Relaxed structures: GaSb/In0.5625Al0.4375As on In0.54Al0.46As(001)

Each layer is strained to the substrate's lattice, and an alloy is one quasirandom cell.

Bulk In0.5625Al0.4375As, strained in its (001) plane (7 Al, 16 As and 9 In atoms), relaxed in r2SCAN+rVV10:
32
Lattice="8.334 0 0 0 8.334 0 0 0 11.7941" pbc="T T T"
Al 4.202 4.199 0.785
In 8.299 4.2 0.793
In 4.203 8.297 0.791
In 8.296 8.292 0.797
As 2.183 4.281 2.188
As 6.15 4.168 2.303
As 2.083 8.228 2.329
As 6.248 0 2.442
In 2.098 2.135 3.712
Al 6.234 2.132 3.718
Al 2.099 6.202 3.705
Al 6.234 6.204 3.712
As 8.333 6.136 5.046
As 4.167 6.149 5.072
As 4.277 2.181 5.185
As 8.224 2.189 5.158
Al 4.198 4.201 6.58
Al 8.302 4.199 6.575
In 4.202 8.298 6.58
In 8.294 8.297 6.577
As 2.084 4.171 7.878
As 6.249 4.283 7.993
As 2.09 0.004 8.082
As 6.238 8.231 8.197
In 2.108 2.147 9.556
In 6.23 2.143 9.556
In 2.106 6.194 9.556
Al 6.234 6.2 9.556
As 8.228 6.236 10.968
As 0.003 2.088 11.085
As 4.28 6.136 11.058
As 4.169 2.19 11.174

A superlattice of the two layers (11 Al, 24 As, 24 Ga, 13 In and 24 Sb atoms), relaxed in r2SCAN:
96
Lattice="8.334 0 0 0 8.334 0 0 0 36.6034" pbc="T T T"
Ga 8.32 8.32 0.741
Ga 4.183 4.184 0.789
Ga 8.318 4.185 0.771
Ga 4.183 8.319 0.79
Sb 2.072 0.001 2.329
Sb 2.079 4.166 2.339
Sb 6.255 4.185 2.375
Sb 6.263 8.316 2.364
Ga 2.079 2.082 3.912
Ga 6.255 2.081 3.919
Ga 2.079 6.253 3.911
Ga 6.254 6.253 3.955
Sb 0.002 2.083 5.5
Sb 4.165 2.081 5.493
Sb 0.011 6.251 5.511
Sb 4.156 6.253 5.504
Ga 0.003 0.002 7.081
Ga 4.164 0.002 7.08
Ga 0.003 4.165 7.079
Ga 4.164 4.164 7.078
Sb 2.083 0.001 8.659
Sb 6.251 0 8.654
Sb 2.082 4.166 8.659
Sb 6.252 4.167 8.654
Ga 2.08 2.083 10.233
Ga 6.254 2.083 10.232
Ga 2.081 6.251 10.235
Ga 6.253 6.251 10.234
Sb 0.002 2.077 11.815
Sb 4.165 2.086 11.798
Sb 4.167 6.248 11.804
Sb 0 6.257 11.82
Ga 0.003 0.004 13.412
Ga 4.164 0.004 13.369
Ga 0.003 4.164 13.385
Ga 4.164 4.163 13.377
Sb 6.246 4.156 14.948
Sb 2.108 0.003 14.974
Sb 6.227 0.011 14.961
Sb 2.089 4.164 14.961
Ga 2.111 6.246 16.543
Ga 6.224 6.246 16.507
Ga 2.112 2.088 16.554
Ga 6.225 2.089 16.552
Sb 8.317 6.27 18.035
Sb 0.001 2.06 18.074
Sb 4.187 6.174 18.132
Sb 4.17 2.158 18.171
In 8.31 4.182 19.819
Al 4.186 4.184 19.851
In 4.189 8.315 19.881
In 8.308 8.313 19.889
As 6.16 4.165 21.343
As 2.171 4.261 21.259
As 2.083 8.241 21.432
As 6.246 0.003 21.515
In 2.096 2.137 22.816
Al 6.236 2.135 22.787
Al 2.096 6.195 22.774
Al 6.236 6.199 22.773
As 4.169 6.142 24.137
As 8.33 6.131 24.116
As 8.215 2.191 24.243
As 4.286 2.183 24.265
Al 4.2 4.202 25.655
Al 8.299 4.2 25.652
In 4.203 8.292 25.654
In 8.29 8.292 25.656
As 2.085 4.173 26.951
As 6.248 4.285 27.068
As 2.09 0.005 27.163
As 6.235 8.23 27.282
In 2.107 2.154 28.637
In 6.232 2.15 28.637
In 2.106 6.191 28.637
Al 6.234 6.194 28.635
As 8.225 6.217 30.049
As 4.284 6.122 30.137
As 0.002 2.103 30.172
As 4.171 2.204 30.259
In 4.206 8.294 31.64
In 8.291 8.287 31.649
Al 4.205 4.203 31.687
In 8.295 4.203 31.704
As 2.188 4.292 33.1
As 6.144 4.173 33.231
As 2.085 8.214 33.161
As 6.245 8.333 33.292
In 2.104 2.101 34.557
Al 6.23 2.099 34.605
Al 2.105 6.236 34.597
Al 6.231 6.24 34.611
As 0.002 6.234 35.946
As 8.247 2.101 36.018
As 4.166 6.254 35.992
As 4.255 2.082 36.064
